Relaxed structures: F-43m BeSe(110) on P4mm PbTiO3(100)

5 cells of BeSe(110) on 6 of PbTiO3(100), with [1-1-1] along [021]; the film is strained by +4.1% and −1.3% in the plane and −0.6% along its normal. The learned potential PET-MAD placed the film on the substrate, for up to three pairs of terminations. DFT then relaxed up to 6 Å on each side of the interface, with the rest of the substrate held and the rest of the film rigid, and the same atoms of each slab alone.

The interface (50 Be, 90 O, 30 Pb, 50 Se and 30 Ti atoms), relaxed in r2SCAN+rVV10:
250
Lattice="7.7907 4.1329 0 -7.7907 8.2659 0 0 0 50.4" pbc="T T F"
O -1.95 2.581 6.987
O 1.945 2.581 6.987
Pb 0.01 3.959 6.998
Pb 3.905 3.959 6.998
O -5.845 6.714 6.987
O -1.95 6.714 6.987
O 1.945 6.714 6.987
Pb -3.886 8.092 6.998
Pb 0.01 8.092 6.998
Pb 3.905 8.092 6.998
O -1.95 10.847 6.987
Pb 0.01 12.225 6.998
Ti -1.944 2.214 8.835
Ti 1.951 2.214 8.835
O -1.954 4.572 8.848
O 1.941 4.572 8.848
O 5.837 4.572 8.848
Ti -5.839 6.347 8.835
Ti -1.944 6.347 8.835
Ti 1.951 6.347 8.835
O -5.849 8.705 8.848
O -1.954 8.705 8.848
O 1.941 8.704 8.848
Ti -1.944 10.48 8.835
O -0.002 2.579 8.867
O 3.893 2.579 8.867
O -3.898 6.712 8.867
O -0.002 6.712 8.867
O 3.893 6.712 8.867
O -0.002 10.844 8.867
O -1.951 2.558 10.839
O 1.944 2.558 10.839
O -5.847 6.691 10.839
O -1.951 6.691 10.839
O 1.944 6.691 10.839
O -1.951 10.824 10.839
Pb 0.008 4.118 10.863
Pb 3.903 4.118 10.863
Pb -3.888 8.251 10.863
Pb 0.008 8.251 10.863
Pb 3.903 8.251 10.863
Pb 0.008 12.384 10.863
Ti -1.948 2.231 12.773
Ti 1.948 2.231 12.773
O 0 2.543 12.773
O 3.895 2.542 12.773
O -1.948 4.576 12.773
O 1.948 4.576 12.773
O 5.843 4.576 12.773
Ti -5.843 6.364 12.773
Ti -1.948 6.364 12.773
Ti 1.948 6.364 12.773
O -3.895 6.676 12.773
O 0 6.676 12.773
O 3.895 6.676 12.773
O -5.843 8.709 12.773
O -1.948 8.709 12.773
O 1.948 8.709 12.773
Ti -1.948 10.497 12.773
O 0 10.808 12.773
Pb 0 0.016 14.72
O -1.948 2.543 14.72
O 1.948 2.543 14.72
Pb -3.895 4.149 14.72
Pb 0 4.149 14.72
Pb 3.895 4.149 14.72
O -5.843 6.676 14.72
O -1.948 6.676 14.72
O 1.948 6.676 14.72
Pb -3.895 8.282 14.72
Pb 0 8.282 14.72
O -1.948 10.808 14.72
Ti -1.948 2.231 16.668
Ti 1.948 2.231 16.668
O 0 2.543 16.668
O 3.895 2.542 16.668
O -1.948 4.576 16.668
O 1.948 4.576 16.668
O 5.843 4.576 16.668
Ti -5.843 6.364 16.668
Ti -1.948 6.364 16.668
Ti 1.948 6.364 16.668
O -3.895 6.676 16.668
O 0 6.676 16.668
O 3.895 6.676 16.668
O -5.843 8.709 16.668
O -1.948 8.709 16.668
O 1.948 8.709 16.668
Ti -1.948 10.497 16.668
O 0 10.808 16.668
Pb 0 0.016 18.616
O -1.948 2.543 18.616
O 1.948 2.543 18.616
Pb -3.895 4.149 18.616
Pb 0 4.149 18.616
Pb 3.895 4.149 18.616
O -5.843 6.676 18.616
O -1.948 6.676 18.616
O 1.948 6.676 18.616
Pb -3.895 8.282 18.616
Pb 0 8.282 18.616
O -1.948 10.808 18.616
O 0.005 2.519 20.483
O 1.954 4.591 20.542
Ti -1.923 6.356 20.516
O -3.919 6.674 20.537
O -1.971 8.731 20.547
O 1.911 8.716 20.534
O 0.003 10.823 20.523
Ti -1.941 2.242 20.558
Ti 1.91 2.243 20.571
O -1.907 4.582 20.55
O 5.845 4.571 20.649
Ti -5.857 6.353 20.559
Ti 1.97 6.362 20.583
O -0.005 6.699 20.576
O 3.912 6.668 20.557
O -5.845 8.728 20.572
Ti -1.957 10.512 20.555
O 3.909 2.546 20.661
O -2.023 6.71 22.426
Pb -3.886 8.327 22.398
O 1.797 2.487 22.535
O -1.821 2.592 22.457
Pb 7.668 4.225 22.476
Pb -3.757 4.264 22.544
O 1.961 6.636 22.531
Pb 0.005 8.379 22.463
Pb -0.025 4.202 22.644
Pb 3.865 4.25 22.588
O -5.912 6.572 22.585
O -1.747 10.691 22.552
O -1.898 4.626 24.11
O 5.758 4.69 24.117
O 3.75 2.509 24.191
O -0.004 6.66 24.225
Ti -1.807 6.416 24.278
O 3.936 6.823 24.281
O -5.948 8.523 24.335
O -2.118 8.524 24.349
Ti 1.853 2.004 24.384
Ti -1.979 2.256 24.415
Ti 1.977 6.811 24.445
Ti -2.232 10.305 24.364
Ti -5.572 6.452 24.465
O -3.85 6.519 24.532
O 0.037 2.49 24.607
O 1.893 8.766 24.573
O 2.024 5.364 25.494
O -1.093 10.802 25.613
Be 2.603 4.893 26.821
Se 2.866 2.521 26.98
Se 4.721 5.866 27.016
Be -0.504 10.439 26.967
Se -1.623 5.05 27.064
Se -6.277 7.336 27.058
Se -0.049 8.223 27.074
Be 1.281 1.212 27.509
Be -3.302 3.811 27.536
Be -1.741 7.122 27.63
Be -0.425 4.373 28.849
Be 5.729 5.125 28.849
Se 1.508 5.405 28.815
Be -3.64 10.155 28.816
Se -1.688 11.167 28.811
Se -0.129 2.07 28.895
Be -5.17 6.762 28.874
Be 1.026 7.612 28.868
Se -3.27 7.905 28.904
Se 2.997 8.679 28.902
Be 2.609 4.755 30.648
Be -0.54 10.533 30.643
Be 1.062 1.434 30.697
Se 3.007 2.499 30.66
Be -3.601 3.904 30.703
Se -1.644 4.971 30.672
Se 4.573 5.791 30.673
Be -2.054 7.234 30.706
Se -6.353 7.443 30.669
Se -0.107 8.284 30.695
Se -0.108 2.08 32.481
Be -0.508 4.333 32.482
Be 5.724 5.16 32.482
Se 1.45 5.387 32.481
Be -5.183 6.813 32.482
Be 1.05 7.639 32.482
Se -3.225 7.866 32.481
Se 3.008 8.693 32.481
Be -3.624 10.119 32.482
Se -1.666 11.173 32.481
Be 1.05 1.44 34.294
Se 3.008 2.494 34.294
Be -3.624 3.92 34.294
Be 2.608 4.746 34.294
Se -1.666 4.973 34.294
Se 4.566 5.8 34.294
Be -2.066 7.226 34.294
Se -6.341 7.453 34.294
Se -0.108 8.28 34.294
Be -0.508 10.532 34.294
Se -0.108 2.08 36.106
Be -0.508 4.333 36.106
Be 5.724 5.16 36.106
Se 1.45 5.387 36.106
Be -5.183 6.813 36.106
Be 1.05 7.639 36.106
Se -3.225 7.866 36.106
Se 3.008 8.693 36.106
Be -3.624 10.119 36.106
Se -1.666 11.173 36.106
Be 1.05 1.44 37.919
Se 3.008 2.494 37.918
Be -3.624 3.92 37.919
Be 2.608 4.746 37.919
Se -1.666 4.973 37.918
Se 4.566 5.8 37.918
Be -2.066 7.226 37.919
Se -6.341 7.453 37.918
Se -0.108 8.28 37.918
Be -0.508 10.532 37.919
Se -0.102 2.074 39.724
Be -0.503 4.329 39.707
Be 5.729 5.155 39.707
Se 1.457 5.381 39.724
Be -5.177 6.809 39.707
Be 1.055 7.635 39.707
Se -3.218 7.86 39.724
Se 3.015 8.687 39.724
Be -3.619 10.115 39.707
Se -1.66 11.167 39.724
Se 3.004 2.494 41.528
Se -1.67 4.974 41.528
Se 4.562 5.8 41.528
Se -6.344 7.454 41.528
Se -0.112 8.28 41.528
Be 1.047 1.445 41.578
Be -3.627 3.925 41.578
Be 2.605 4.752 41.578
Be -2.069 7.232 41.578
Be -0.511 10.538 41.578
Be -0.174 4.151 42.882
Be 6.058 4.978 42.882
Be -4.849 6.631 42.882
Be 1.384 7.458 42.882
Be -3.291 9.937 42.882
Se -0.044 2.056 43.424
Se 1.514 5.362 43.424
Se -3.161 7.842 43.424
Se 3.072 8.669 43.424
Se -1.603 11.148 43.424

The strained slab of F-43m BeSe(110) alone (50 Be and 50 Se atoms), relaxed in r2SCAN+rVV10:
100
Lattice="7.7907 4.1329 0 -7.7907 8.2659 0 0 0 30.24" pbc="T T F"
Se 3.072 2.479 6.895
Se -1.601 4.959 6.897
Se 4.631 5.785 6.897
Se -6.276 7.437 6.896
Se -0.044 8.265 6.896
Be 1.383 1.268 7.439
Be -3.29 3.747 7.44
Be 2.942 4.574 7.44
Be -1.732 7.054 7.441
Be -0.176 10.36 7.439
Be -0.509 4.348 8.741
Be 5.724 5.175 8.741
Be -5.183 6.828 8.74
Be 1.048 7.654 8.741
Be -3.626 10.135 8.74
Se -0.109 2.091 8.793
Se 1.448 5.397 8.792
Se -3.226 7.877 8.794
Se 3.006 8.704 8.793
Se -1.669 11.184 8.793
Be 1.056 1.446 10.613
Se 3.017 2.497 10.596
Be -3.617 3.926 10.613
Be 2.614 4.752 10.613
Se -1.658 4.977 10.596
Se 4.575 5.804 10.595
Be -2.058 7.233 10.614
Se -6.332 7.457 10.595
Se -0.099 8.285 10.596
Be -0.501 10.54 10.613
Se -0.107 2.091 12.402
Be -0.506 4.344 12.403
Be 5.726 5.17 12.403
Se 1.452 5.397 12.402
Be -5.181 6.823 12.403
Be 1.052 7.65 12.403
Se -3.223 7.877 12.402
Se 3.01 8.704 12.402
Be -3.623 10.13 12.403
Se -1.665 11.183 12.402
Be 1.052 1.451 14.215
Se 3.01 2.504 14.214
Be -3.623 3.93 14.215
Be 2.61 4.757 14.215
Se -1.665 4.984 14.214
Se 4.568 5.811 14.214
Be -2.065 7.237 14.215
Se -6.339 7.464 14.214
Se -0.107 8.29 14.214
Be -0.506 10.543 14.215
Se -0.107 2.091 16.027
Be -0.506 4.344 16.027
Be 5.726 5.17 16.027
Se 1.452 5.397 16.027
Be -5.181 6.823 16.027
Be 1.052 7.65 16.027
Se -3.223 7.877 16.027
Se 3.01 8.704 16.027
Be -3.623 10.13 16.027
Se -1.665 11.183 16.027
Be 1.052 1.451 17.839
Se 3.01 2.504 17.839
Be -3.623 3.93 17.839
Be 2.61 4.757 17.839
Se -1.665 4.984 17.839
Se 4.568 5.811 17.839
Be -2.065 7.237 17.839
Se -6.339 7.464 17.839
Se -0.107 8.29 17.839
Be -0.506 10.543 17.839
Se -0.1 2.085 19.645
Be -0.501 4.339 19.628
Be 5.731 5.166 19.628
Se 1.458 5.391 19.645
Be -5.176 6.819 19.628
Be 1.057 7.646 19.628
Se -3.216 7.871 19.645
Se 3.017 8.698 19.645
Be -3.618 10.126 19.628
Se -1.658 11.177 19.645
Se 3.006 2.505 21.449
Se -1.668 4.985 21.449
Se 4.564 5.811 21.449
Se -6.343 7.464 21.449
Se -0.11 8.291 21.449
Be 1.049 1.456 21.499
Be -3.626 3.936 21.499
Be 2.607 4.763 21.499
Be -2.067 7.242 21.499
Be -0.509 10.549 21.499
Be -0.173 4.162 22.803
Be 6.06 4.989 22.803
Be -4.847 6.642 22.803
Be 1.385 7.468 22.803
Be -3.289 9.948 22.803
Se -0.043 2.067 23.345
Se 1.515 5.373 23.345
Se -3.159 7.853 23.345
Se 3.074 8.679 23.345
Se -1.601 11.159 23.345

The interface (50 Be, 90 O, 30 Pb, 50 Se and 30 Ti atoms), relaxed in r2SCAN+rVV10:
250
Lattice="7.7907 4.1329 0 -7.7907 8.2659 0 0 0 50.4" pbc="T T F"
O 0.003 2.51 6.761
O 3.898 2.51 6.761
O -3.892 6.643 6.761
O 0.003 6.643 6.761
O 3.898 6.643 6.761
O 0.003 10.776 6.761
O -1.947 4.601 6.872
O 1.948 4.601 6.872
O 5.844 4.601 6.872
O -5.842 8.734 6.872
O -1.947 8.734 6.872
O 1.948 8.734 6.872
Ti -1.95 2.236 6.95
Ti 1.945 2.236 6.95
Ti -5.845 6.369 6.95
Ti -1.95 6.369 6.95
Ti 1.945 6.369 6.95
Ti -1.95 10.502 6.95
Pb 0 0.076 8.615
Pb -3.896 4.209 8.615
Pb 0 4.209 8.615
Pb 3.895 4.209 8.615
Pb -3.896 8.342 8.615
Pb 0 8.342 8.615
O -1.948 2.512 8.76
O 1.948 2.512 8.76
O -5.843 6.645 8.76
O -1.948 6.645 8.76
O 1.948 6.645 8.76
O -1.948 10.778 8.76
Ti -1.954 2.227 10.745
Ti 1.941 2.227 10.745
O 0.001 2.549 10.723
O 3.896 2.549 10.723
O -1.949 4.594 10.726
O 1.946 4.594 10.726
O 5.841 4.594 10.726
Ti -5.849 6.36 10.745
Ti -1.954 6.36 10.745
Ti 1.941 6.36 10.745
O -3.894 6.682 10.723
O 0.001 6.682 10.723
O 3.896 6.682 10.723
O -5.845 8.727 10.726
O -1.949 8.727 10.726
O 1.946 8.727 10.726
Ti -1.954 10.493 10.745
O 0.001 10.815 10.723
Pb 0 0.016 12.659
O -1.948 2.543 12.659
O 1.948 2.543 12.659
Pb -3.895 4.149 12.659
Pb 0 4.149 12.659
Pb 3.895 4.149 12.659
O -5.843 6.676 12.659
O -1.948 6.676 12.659
O 1.948 6.676 12.659
Pb -3.895 8.282 12.659
Pb 0 8.282 12.659
O -1.948 10.808 12.659
Ti -1.948 2.231 14.607
Ti 1.948 2.231 14.607
O 0 2.543 14.607
O 3.895 2.542 14.607
O -1.948 4.576 14.607
O 1.948 4.576 14.607
O 5.843 4.576 14.607
Ti -5.843 6.364 14.607
Ti -1.948 6.364 14.607
Ti 1.948 6.364 14.607
O -3.895 6.676 14.607
O 0 6.676 14.607
O 3.895 6.676 14.607
O -5.843 8.709 14.607
O -1.948 8.709 14.607
O 1.948 8.709 14.607
Ti -1.948 10.497 14.607
O 0 10.808 14.607
Pb 0 0.016 16.554
O -1.948 2.543 16.554
O 1.948 2.543 16.554
Pb -3.895 4.149 16.554
Pb 0 4.149 16.554
Pb 3.895 4.149 16.554
O -5.843 6.676 16.554
O -1.948 6.676 16.554
O 1.948 6.676 16.554
Pb -3.895 8.282 16.554
Pb 0 8.282 16.554
O -1.948 10.808 16.554
Ti -1.948 2.231 18.502
Ti 1.948 2.231 18.502
O 0 2.543 18.502
O 3.895 2.542 18.502
O -1.948 4.576 18.502
O 1.948 4.576 18.502
O 5.843 4.576 18.502
Ti -5.843 6.364 18.502
Ti -1.948 6.364 18.502
Ti 1.948 6.364 18.502
O -3.895 6.676 18.502
O 0 6.676 18.502
O 3.895 6.676 18.502
O -5.843 8.709 18.502
O -1.948 8.709 18.502
O 1.948 8.709 18.502
Ti -1.948 10.497 18.502
O 0 10.808 18.502
O 1.958 2.536 20.425
O -1.953 2.557 20.417
Pb 0.019 4.134 20.418
Pb 3.854 4.122 20.422
Pb 7.773 4.131 20.414
O -1.978 6.698 20.428
O 1.964 6.71 20.426
Pb -3.88 8.259 20.428
Pb -0.012 8.258 20.42
Pb 3.887 8.267 20.422
O -1.906 10.82 20.44
O -5.863 6.649 20.49
O 0.022 2.551 22.335
O -0.009 6.675 22.337
Ti -1.95 2.23 22.383
Ti 1.941 2.183 22.437
O 3.883 2.565 22.352
O -1.939 4.537 22.42
O 1.926 4.588 22.369
O 5.954 4.557 22.386
Ti -1.952 6.326 22.429
Ti -5.844 6.354 22.437
Ti 1.928 6.366 22.428
O -3.918 6.702 22.419
O 3.904 6.685 22.413
O -1.998 8.723 22.406
O 1.961 8.724 22.429
Ti -1.98 10.509 22.43
O -5.841 8.652 22.54
O 0.027 10.811 22.538
O -1.853 2.513 24.22
O 1.944 2.623 24.249
Pb -0.011 4.025 24.224
Pb 7.517 4.153 24.232
O -1.946 6.715 24.238
Pb -3.801 8.2 24.232
Pb 3.774 4.029 24.318
O 1.927 6.701 24.288
Pb -0.03 8.151 24.273
O -2.046 10.897 24.279
Pb 3.93 7.993 24.388
O -5.695 6.527 24.567
Be -5.843 6.467 26.041
Se -5.526 8.409 27.132
Se -0.687 5.703 27.243
Se 0.807 9.037 27.196
Se -2.267 2.417 27.284
Se 3.995 3.249 27.325
Be 1.035 6.912 27.681
Be -3.711 9.378 27.738
Be -0.575 3.626 27.833
Be 5.682 4.475 27.838
Se -3.794 5.281 29.024
Be 2.823 3.909 29.128
Se 2.474 6.147 29.112
Be -1.883 6.273 29.102
Be 4.421 7.267 29.14
Se -2.224 8.571 29.087
Be -6.488 8.813 29.089
Be -0.258 9.649 29.061
Se -0.635 11.892 29.138
Se 0.905 2.812 29.159
Be -4.879 5.886 30.843
Se -2.215 2.395 30.941
Se 4.012 3.232 30.924
Se -0.659 5.715 30.927
Be 1.285 6.774 30.942
Se -5.33 8.173 30.902
Se 0.895 9.019 30.898
Be -3.382 9.228 30.93
Be -0.275 3.472 30.972
Be 5.967 4.291 30.964
Se 0.902 2.811 32.729
Be 2.86 3.865 32.73
Se -3.772 5.291 32.729
Se 2.461 6.118 32.729
Be -1.814 6.345 32.73
Be 4.419 7.171 32.73
Se -2.214 8.598 32.729
Be -6.488 8.825 32.73
Be -0.256 9.651 32.73
Se -0.656 11.904 32.729
Se -2.214 2.398 34.542
Se 4.019 3.225 34.542
Be -0.256 3.452 34.542
Be 5.977 4.278 34.542
Se -0.656 5.704 34.542
Be -4.93 5.932 34.542
Be 1.302 6.758 34.542
Se -5.33 8.184 34.542
Se 0.902 9.011 34.542
Be -3.372 9.238 34.542
Se 0.902 2.811 36.354
Be 2.86 3.865 36.354
Se -3.772 5.291 36.354
Se 2.461 6.118 36.354
Be -1.814 6.345 36.354
Be 4.419 7.171 36.354
Se -2.214 8.598 36.354
Be -6.488 8.825 36.354
Be -0.256 9.651 36.354
Se -0.656 11.904 36.354
Se -2.214 2.398 38.166
Se 4.019 3.225 38.166
Be -0.256 3.452 38.167
Be 5.977 4.278 38.167
Se -0.656 5.704 38.166
Be -4.93 5.932 38.167
Be 1.302 6.758 38.167
Se -5.33 8.184 38.166
Se 0.902 9.011 38.166
Be -3.372 9.238 38.167
Se 0.896 2.817 39.972
Be 2.855 3.869 39.955
Se -3.779 5.297 39.972
Se 2.454 6.124 39.972
Be -1.819 6.349 39.955
Be 4.413 7.176 39.955
Se -2.221 8.604 39.972
Be -6.494 8.829 39.955
Be -0.261 9.655 39.955
Se -0.662 11.91 39.972
Se -2.21 2.398 41.776
Se 4.022 3.224 41.776
Be -0.253 3.446 41.826
Be 5.98 4.273 41.826
Se -0.652 5.704 41.776
Be -4.927 5.926 41.826
Be 1.305 6.753 41.826
Se -5.327 8.184 41.776
Se 0.906 9.01 41.776
Be -3.369 9.232 41.826
Be 0.969 0.74 43.13
Be 2.527 4.047 43.13
Be -2.148 6.527 43.13
Be 4.085 7.353 43.13
Be -0.59 9.833 43.13
Se 0.839 2.836 43.672
Se -3.836 5.316 43.672
Se 2.397 6.142 43.672
Se -2.278 8.622 43.672
Se -0.72 11.928 43.672
